Relaxed crystal structures

Ca2V2O7 (P-1), relaxed in HSE06:
{"group": "P-1", "cell": {"a": 6.67, "b": 6.986, "c": 7.061, "alpha": 85.37, "beta": 63.74, "gamma": 81.9}, "sites": [["Ca", "2i", 0.2412, 0.4598, 0.2409], ["Ca", "2i", 0.2461, 0.8416, 0.8276], ["V", "2i", 0.2239, 0.9538, 0.3445], ["V", "2i", 0.2979, 0.3332, 0.7384], ["O", "2i", 0.0446, 0.9097, 0.6271], ["O", "2i", 0.1385, 0.1808, 0.9197], ["O", "2i", 0.1531, 0.4464, 0.6083], ["O", "2i", 0.2591, 0.7951, 0.1699], ["O", "2i", 0.3577, 0.5039, 0.8646], ["O", "2i", 0.38, 0.1349, 0.2457], ["O", "2i", 0.4566, 0.7983, 0.4296]]}

SrLa2Te4 (I-42d), relaxed in HSE06:
{"group": "I-42d", "cell": {"a": 9.753, "c": 9.754}, "sites": [["Sr", "4a", 0, 0, 0], ["La", "8d", 0.372, 0.25, 0.125], ["Te", "16e", 0.0767, 0.1731, 0.305]]}
